Relaxed structures: Im-3m Li(110) on I4/mcm Mo5Si3(101)

13 cells of Li(110) on 2 of Mo5Si3(101), with [3-3-1] along [1-1-1]; the film is strained by −1.8% and −4.5% in the plane and +1.7% along its normal. The learned potential PET-MAD placed the film on the substrate, for up to three pairs of terminations. DFT then relaxed up to 6 Å on each side of the interface, with the rest of the substrate held and the rest of the film rigid, and the same atoms of each slab alone.

The interface (Li65Mo60Si36), relaxed in r2SCAN+rVV10:
161
Lattice="7.2378 0 0 1.6532 14.3808 0 0 0 38.4" pbc="T T F"
Mo 3.925 6.407 7.599
Mo 4.751 13.597 7.599
Si 0.824 2.88 7.805
Si 4.524 3.94 7.829
Si 1.651 10.071 7.805
Si 5.35 11.13 7.829
Mo 0.645 0.376 7.961
Mo 1.472 7.566 7.961
Mo 6.766 5.128 8.053
Mo 7.592 12.318 8.053
Si 5.258 0.384 8.189
Si 6.085 7.575 8.189
Mo 3.126 1.823 8.341
Mo 3.953 9.014 8.341
Mo 2.204 4.797 8.765
Mo 3.03 11.987 8.765
Mo 6.033 2.496 9.366
Mo 6.859 9.686 9.366
Si 3.06 7.007 9.92
Si 3.887 14.198 9.92
Mo 5.086 5.521 10.043
Mo 5.912 12.711 10.043
Mo 7.743 6.927 10.124
Mo 8.57 14.117 10.124
Si 3.746 3.345 10.197
Si 4.572 10.536 10.197
Mo 1.382 2.195 10.349
Mo 2.208 9.385 10.349
Si 7.331 4.357 10.534
Si 8.157 11.547 10.534
Mo 4.254 0.913 10.953
Mo 5.081 8.104 10.953
Mo 2.345 4.998 11.583
Mo 3.171 12.188 11.583
Si 6.513 1.524 11.985
Si 7.339 8.715 11.985
Mo 5.246 3.683 12.234
Mo 6.073 10.874 12.234
Mo 6.924 6.182 12.35
Mo 7.751 13.373 12.35
Si 2.905 2.59 12.37
Si 3.732 9.78 12.37
Mo 1.537 0.379 12.461
Mo 2.363 7.569 12.461
Si 4.367 6.053 12.708
Si 5.194 13.243 12.708
Mo 0.552 3.382 13.103
Mo 1.379 10.572 13.103
Mo 4.408 1.04 13.773
Mo 5.234 8.23 13.773
Si 1.419 5.56 14.167
Si 2.245 12.75 14.167
Mo 3.444 4.062 14.401
Mo 4.271 11.255 14.395
Si 2.07 1.849 14.533
Mo 6.106 5.431 14.544
Si 2.89 9.042 14.527
Mo 6.962 0.764 14.61
Mo 7.784 7.954 14.612
Mo 6.925 12.626 14.552
Si 5.696 2.907 14.904
Si 6.516 10.1 14.91
Mo 3.436 6.614 15.237
Mo 4.264 13.806 15.252
Mo 0.728 3.536 15.946
Mo 1.548 10.736 15.949
Si 4.859 0.025 16.382
Si 5.688 7.223 16.36
Mo 3.608 2.209 16.575
Mo 4.423 9.398 16.561
Si 1.252 1.078 16.712
Si 2.07 8.26 16.696
Mo 5.259 4.69 16.761
Mo 0.744 6.078 16.793
Mo 6.093 11.877 16.776
Mo 1.562 13.27 16.781
Si 2.737 4.564 17.045
Si 3.582 11.77 16.999
Mo 6.191 1.924 17.412
Mo 7.022 9.119 17.415
Mo 3.591 6.763 18.11
Mo 4.43 13.972 18.13
Si 7.015 4.114 18.531
Mo 1.788 2.609 18.642
Mo 2.6 9.778 18.62
Si 7.763 11.275 18.622
Mo 6.252 6.49 18.852
Mo 7.035 13.694 18.9
Si 0.433 0.408 18.975
Mo 4.41 4.072 18.991
Si 1.276 7.585 18.979
Mo 5.167 11.223 19.019
Si 4.154 1.549 19.132
Si 4.965 8.685 19.091
Mo 2.698 12.32 19.326
Mo 1.951 5.151 19.456
Li 7.227 9.283 20.229
Li 6.412 2.11 20.264
Li 2.144 0.802 20.754
Li 2.922 7.895 20.773
Li 6.764 4.534 20.987
Li 4.453 6.01 21.012
Li 7.155 11.847 21.117
Li 3.411 3.251 21.255
Li 4.891 9.71 21.434
Li 4.577 12.654 21.366
Li 4.682 0.466 21.509
Li 2.348 10.577 21.461
Li 1.641 13.821 21.451
Li 7.609 6.959 21.627
Li 1.063 2.86 22.746
Li 2.428 5.452 23.175
Li 7.074 9.896 23.527
Li 5.599 4.364 23.59
Li 5.203 7.516 23.572
Li 2.412 8.573 23.681
Li 1.77 12.139 23.745
Li 3.654 14.284 23.702
Li 6.45 1.051 23.797
Li 3.749 2.079 23.84
Li 6.323 13.096 23.779
Li 4.338 10.907 23.87
Li 4.194 0.415 26.142
Li 1.537 1.522 26.142
Li 6.118 2.628 26.142
Li 3.462 3.734 26.142
Li 0.805 4.84 26.142
Li 5.386 5.947 26.142
Li 2.73 7.053 26.142
Li 7.311 8.159 26.142
Li 4.654 9.265 26.142
Li 1.998 10.371 26.142
Li 6.579 11.478 26.142
Li 3.922 12.584 26.142
Li 8.503 13.69 26.142
Li 6.483 0.972 28.584
Li 3.826 2.078 28.584
Li 1.17 3.184 28.584
Li 5.751 4.29 28.584
Li 3.094 5.397 28.584
Li 7.676 6.503 28.584
Li 5.019 7.609 28.584
Li 2.362 8.715 28.584
Li 6.944 9.822 28.584
Li 4.287 10.928 28.584
Li 1.631 12.034 28.584
Li 6.212 13.14 28.584
Li 3.555 14.246 28.584
Li 4.188 0.419 30.97
Li 1.531 1.526 30.97
Li 6.112 2.632 30.97
Li 3.456 3.738 30.97
Li 0.799 4.844 30.97
Li 5.38 5.951 30.97
Li 2.724 7.057 30.97
Li 7.305 8.163 30.97
Li 4.648 9.269 30.97
Li 1.992 10.375 30.97
Li 6.573 11.482 30.97
Li 3.917 12.588 30.97
Li 8.498 13.694 30.97

The strained slab of Im-3m Li(110) alone (Li65), relaxed in r2SCAN+rVV10:
65
Lattice="7.2378 0 0 1.6532 14.3808 0 0 0 23.04" pbc="T T F"
Li 4.174 0.392 6.695
Li 1.518 1.498 6.695
Li 6.099 2.604 6.695
Li 3.442 3.71 6.695
Li 0.785 4.817 6.695
Li 5.367 5.923 6.695
Li 2.71 7.029 6.695
Li 7.291 8.135 6.695
Li 4.635 9.241 6.695
Li 1.978 10.348 6.695
Li 6.559 11.454 6.695
Li 3.903 12.56 6.695
Li 8.484 13.666 6.695
Li 6.47 0.944 9.08
Li 3.813 2.05 9.08
Li 1.157 3.157 9.08
Li 5.738 4.263 9.08
Li 3.081 5.369 9.08
Li 7.662 6.475 9.08
Li 5.006 7.582 9.08
Li 2.349 8.688 9.08
Li 6.93 9.794 9.08
Li 4.274 10.9 9.08
Li 1.617 12.006 9.08
Li 6.198 13.113 9.08
Li 3.542 14.219 9.08
Li 4.181 0.387 11.517
Li 1.524 1.493 11.517
Li 6.105 2.599 11.517
Li 3.449 3.706 11.517
Li 0.792 4.812 11.517
Li 5.373 5.918 11.517
Li 2.717 7.024 11.517
Li 7.298 8.131 11.517
Li 4.641 9.237 11.517
Li 1.985 10.343 11.517
Li 6.566 11.449 11.517
Li 3.909 12.555 11.517
Li 8.491 13.662 11.517
Li 6.47 0.943 13.959
Li 3.814 2.05 13.959
Li 1.157 3.156 13.959
Li 5.738 4.262 13.959
Li 3.082 5.368 13.959
Li 7.663 6.474 13.959
Li 5.006 7.581 13.959
Li 2.35 8.687 13.959
Li 6.931 9.793 13.959
Li 4.274 10.899 13.959
Li 1.618 12.005 13.959
Li 6.199 13.112 13.959
Li 3.542 14.218 13.959
Li 4.175 0.391 16.345
Li 1.518 1.497 16.345
Li 6.1 2.603 16.345
Li 3.443 3.71 16.345
Li 0.786 4.816 16.345
Li 5.368 5.922 16.345
Li 2.711 7.028 16.345
Li 7.292 8.134 16.345
Li 4.636 9.241 16.345
Li 1.979 10.347 16.345
Li 6.56 11.453 16.345
Li 3.904 12.559 16.345
Li 8.485 13.666 16.345

The interface (Li65Mo60Si36), relaxed in r2SCAN+rVV10:
161
Lattice="7.2378 0 0 1.6532 14.3808 0 0 0 38.4" pbc="T T F"
Mo 5.937 2.335 7.396
Mo 6.763 9.526 7.396
Mo 3.893 6.493 7.923
Mo 4.72 13.683 7.923
Si 1.044 2.914 8.016
Si 1.871 10.104 8.016
Si 4.407 4.053 8.223
Si 5.234 11.243 8.223
Mo 0.631 0.463 8.341
Mo 1.458 7.653 8.341
Mo 6.782 4.979 8.418
Mo 7.608 12.169 8.418
Si 5.298 0.199 8.568
Si 6.125 7.39 8.568
Mo 3.266 1.764 8.668
Mo 4.092 8.955 8.668
Mo 2.178 4.837 9.196
Mo 3.004 12.028 9.196
Mo 6.07 2.445 9.833
Mo 6.897 9.636 9.833
Si 3.087 7.01 10.294
Si 3.914 14.2 10.294
Mo 5.104 5.493 10.434
Mo 5.931 12.683 10.434
Mo 7.76 6.93 10.527
Mo 8.586 14.121 10.527
Si 3.736 3.326 10.576
Si 4.563 10.517 10.576
Mo 1.384 2.185 10.713
Mo 2.211 9.375 10.713
Si 7.346 4.36 10.95
Si 8.173 11.55 10.95
Mo 4.258 0.912 11.358
Mo 5.084 8.102 11.358
Mo 2.355 4.995 11.997
Mo 3.181 12.185 11.997
Si 6.511 1.505 12.416
Si 7.338 8.695 12.416
Mo 5.234 3.676 12.633
Mo 6.061 10.866 12.633
Si 2.893 2.58 12.747
Mo 6.925 6.175 12.747
Si 3.72 9.77 12.747
Mo 7.752 13.365 12.747
Mo 1.537 0.379 12.861
Mo 2.363 7.569 12.861
Si 4.367 6.053 13.108
Si 5.194 13.243 13.108
Mo 0.552 3.382 13.502
Mo 1.379 10.572 13.502
Mo 4.408 1.04 14.172
Mo 5.234 8.23 14.172
Si 1.421 5.561 14.549
Si 2.244 12.758 14.562
Mo 3.445 4.051 14.827
Mo 4.267 11.254 14.825
Si 2.071 1.851 14.929
Mo 6.103 5.422 14.928
Si 2.893 9.048 14.919
Mo 6.927 12.619 14.938
Mo 6.961 0.762 15.025
Mo 7.783 7.955 15.013
Si 5.712 2.897 15.305
Si 6.532 10.096 15.299
Mo 3.442 6.619 15.639
Mo 4.272 13.813 15.658
Mo 0.755 3.569 16.365
Mo 1.574 10.775 16.363
Si 4.876 0.03 16.746
Si 5.692 7.226 16.724
Mo 3.6 2.188 16.981
Mo 4.408 9.392 16.96
Si 1.216 1.078 17.095
Si 2.026 8.286 17.065
Mo 5.274 4.66 17.15
Mo 0.753 6.082 17.169
Mo 6.084 11.849 17.162
Mo 1.574 13.28 17.207
Si 2.74 4.558 17.59
Si 3.552 11.754 17.631
Mo 6.175 1.938 17.829
Mo 6.982 9.127 17.807
Mo 3.575 6.804 18.393
Mo 4.439 14.014 18.471
Si 7.124 4.087 18.925
Si 7.93 11.248 18.924
Mo 1.863 2.485 18.994
Mo 2.642 9.65 19.006
Mo 6.156 6.462 19.178
Mo 6.951 13.613 19.227
Mo 4.495 4.03 19.344
Si 1.246 7.503 19.301
Si 0.416 0.341 19.38
Mo 5.307 11.166 19.353
Si 4.942 8.65 19.534
Si 4.184 1.505 19.627
Li 1.878 5.174 20.097
Li 2.727 12.378 20.11
Li 7.102 9.1 20.637
Li 6.513 2.23 20.701
Li 4.206 6.446 21.136
Li 2.074 0.751 21.309
Li 6.686 4.867 21.451
Li 7.674 11.436 21.454
Li 5.324 13.016 21.521
Li 3.471 3.251 21.615
Li 2.01 7.86 21.634
Li 3.977 10.034 21.554
Li 8.123 14.152 21.72
Li 6.118 7.528 22.945
Li 4.64 1.469 23.579
Li 2.676 11.801 23.574
Li 4.049 5.262 23.787
Li 5.507 10.64 23.833
Li 1.894 2.938 23.855
Li 1.26 6.053 23.899
Li 8.159 9.515 23.899
Li 6.353 3.68 23.989
Li 0.273 0.685 24.072
Li 3.511 8.3 24.099
Li 7.226 12.842 24.111
Li 4.444 13.855 24.12
Li 5.142 0.055 26.396
Li 2.485 1.161 26.396
Li 7.067 2.268 26.396
Li 4.41 3.374 26.396
Li 1.753 4.48 26.396
Li 6.335 5.586 26.396
Li 3.678 6.692 26.396
Li 1.021 7.799 26.396
Li 5.603 8.905 26.396
Li 2.946 10.011 26.396
Li 7.527 11.117 26.396
Li 4.871 12.223 26.396
Li 2.214 13.33 26.396
Li 0.194 0.611 28.837
Li 4.775 1.717 28.837
Li 2.118 2.824 28.837
Li 6.699 3.93 28.837
Li 4.043 5.036 28.837
Li 1.386 6.142 28.837
Li 5.967 7.249 28.837
Li 3.311 8.355 28.837
Li 7.892 9.461 28.837
Li 5.236 10.567 28.837
Li 2.579 11.674 28.837
Li 7.16 12.78 28.837
Li 4.503 13.886 28.837
Li 5.136 0.059 31.224
Li 2.48 1.165 31.224
Li 7.061 2.271 31.224
Li 4.404 3.378 31.224
Li 1.748 4.484 31.224
Li 6.329 5.59 31.224
Li 3.672 6.696 31.224
Li 1.016 7.802 31.224
Li 5.597 8.909 31.224
Li 2.94 10.015 31.224
Li 7.521 11.121 31.224
Li 4.865 12.227 31.224
Li 2.208 13.334 31.224

The interface (Li65Mo60Si36), relaxed in r2SCAN+rVV10:
161
Lattice="7.2378 0 0 1.6532 14.3808 0 0 0 38.4" pbc="T T F"
Si 0.787 2.928 7.665
Si 1.614 10.119 7.665
Si 4.503 4.051 7.796
Si 5.329 11.242 7.796
Mo 0.52 0.455 7.9
Mo 1.347 7.645 7.9
Mo 6.793 5.144 7.966
Mo 7.62 12.334 7.966
Si 5.087 0.335 8.188
Mo 3.052 1.905 8.194
Si 5.914 7.525 8.188
Mo 3.879 9.096 8.194
Mo 2.185 4.788 8.71
Mo 3.012 11.979 8.71
Mo 6.024 2.475 9.238
Mo 6.851 9.666 9.238
Si 3.071 6.999 9.643
Si 3.898 14.189 9.643
Mo 5.095 5.503 9.941
Mo 5.922 12.693 9.941
Mo 7.739 6.963 10.023
Mo 8.565 14.153 10.023
Si 3.754 3.337 10.063
Si 4.581 10.528 10.063
Mo 1.381 2.209 10.209
Mo 2.207 9.399 10.209
Si 7.333 4.35 10.392
Si 8.159 11.54 10.392
Mo 4.235 0.894 10.783
Mo 5.062 8.085 10.783
Mo 2.342 4.992 11.445
Mo 3.169 12.183 11.445
Si 6.492 1.523 11.872
Si 7.318 8.713 11.872
Mo 5.24 3.68 12.101
Mo 6.066 10.87 12.101
Si 2.902 2.582 12.23
Mo 6.922 6.175 12.221
Si 3.729 9.772 12.23
Mo 7.748 13.365 12.221
Mo 1.53 0.371 12.313
Mo 2.356 7.561 12.313
Si 4.367 6.053 12.572
Si 5.194 13.243 12.572
Mo 0.552 3.382 12.966
Mo 1.379 10.572 12.966
Mo 4.408 1.04 13.636
Mo 5.234 8.23 13.636
Si 1.419 5.56 14.031
Si 2.245 12.75 14.031
Mo 3.423 4.043 14.278
Mo 4.25 11.233 14.278
Si 2.066 1.843 14.392
Mo 6.099 5.438 14.392
Si 2.893 9.033 14.392
Mo 6.925 12.628 14.392
Mo 6.97 0.761 14.483
Mo 7.796 7.951 14.482
Si 5.684 2.919 14.749
Si 6.514 10.109 14.744
Mo 3.433 6.617 15.115
Mo 4.257 13.807 15.114
Mo 0.7 3.523 15.82
Mo 1.532 10.71 15.828
Si 4.843 0.028 16.214
Si 5.666 7.211 16.225
Mo 3.588 2.201 16.436
Mo 4.418 9.392 16.438
Si 1.25 1.082 16.58
Mo 5.233 4.69 16.611
Si 2.079 8.272 16.582
Mo 6.053 11.882 16.598
Mo 7.94 6.122 16.67
Mo 1.532 13.307 16.671
Si 2.712 4.598 16.879
Si 3.536 11.786 16.901
Mo 6.156 1.935 17.267
Mo 6.979 9.122 17.264
Mo 3.612 6.774 18.014
Mo 4.446 13.961 17.999
Si 7.742 11.368 18.411
Mo 1.692 2.629 18.526
Si 6.888 4.174 18.468
Mo 2.523 9.824 18.532
Mo 7.038 13.773 18.748
Mo 4.376 3.971 18.835
Mo 6.207 6.591 18.763
Mo 5.227 11.167 18.829
Si 0.502 0.304 18.858
Si 1.318 7.517 18.866
Si 4.007 1.51 19.055
Si 4.831 8.713 19.056
Mo 1.802 5.074 19.232
Mo 2.643 12.225 19.295
Mo 6.331 2.098 19.844
Mo 7.157 9.307 19.842
Li 1.973 0.961 20.741
Li 2.73 8.221 20.778
Li 7.132 11.934 20.852
Li 4.719 13.008 20.882
Li 6.138 4.732 20.953
Li 3.692 5.72 21.061
Li 3.704 2.991 21.174
Li 4.556 10.338 21.199
Li 7.875 6.646 21.291
Li 1.608 13.883 21.294
Li 4.793 0.444 21.43
Li 1.194 3.514 21.438
Li 5.439 7.716 21.42
Li 1.931 10.65 21.867
Li 5.744 2.715 23.119
Li 7.272 8.86 23.243
Li 3.358 12.662 23.399
Li 0.989 1.6 23.483
Li 2.406 7.072 23.549
Li 6.162 11.61 23.478
Li 3.16 3.981 23.741
Li 7.645 4.939 23.726
Li 5.208 6.244 23.737
Li 3.523 0.627 23.761
Li 4.105 9.336 23.774
Li 7.866 13.84 23.821
Li 1.468 0.03 26.099
Li 6.05 1.136 26.099
Li 3.393 2.242 26.099
Li 0.737 3.348 26.099
Li 5.318 4.454 26.099
Li 2.661 5.561 26.099
Li 7.242 6.667 26.099
Li 4.586 7.773 26.099
Li 1.929 8.879 26.099
Li 6.51 9.985 26.099
Li 3.854 11.092 26.099
Li 8.435 12.198 26.099
Li 5.778 13.304 26.099
Li 3.758 0.586 28.541
Li 1.101 1.692 28.541
Li 5.683 2.798 28.541
Li 3.026 3.905 28.541
Li 7.607 5.011 28.541
Li 4.951 6.117 28.541
Li 2.294 7.223 28.541
Li 6.875 8.329 28.541
Li 4.219 9.436 28.541
Li 1.562 10.542 28.541
Li 6.143 11.648 28.541
Li 3.487 12.754 28.541
Li 8.068 13.86 28.541
Li 1.463 0.034 30.927
Li 6.044 1.14 30.927
Li 3.388 2.246 30.927
Li 0.731 3.352 30.927
Li 5.312 4.458 30.927
Li 2.656 5.565 30.927
Li 7.237 6.671 30.927
Li 4.58 7.777 30.927
Li 1.923 8.883 30.927
Li 6.505 9.989 30.927
Li 3.848 11.096 30.927
Li 8.429 12.202 30.927
Li 5.773 13.308 30.927
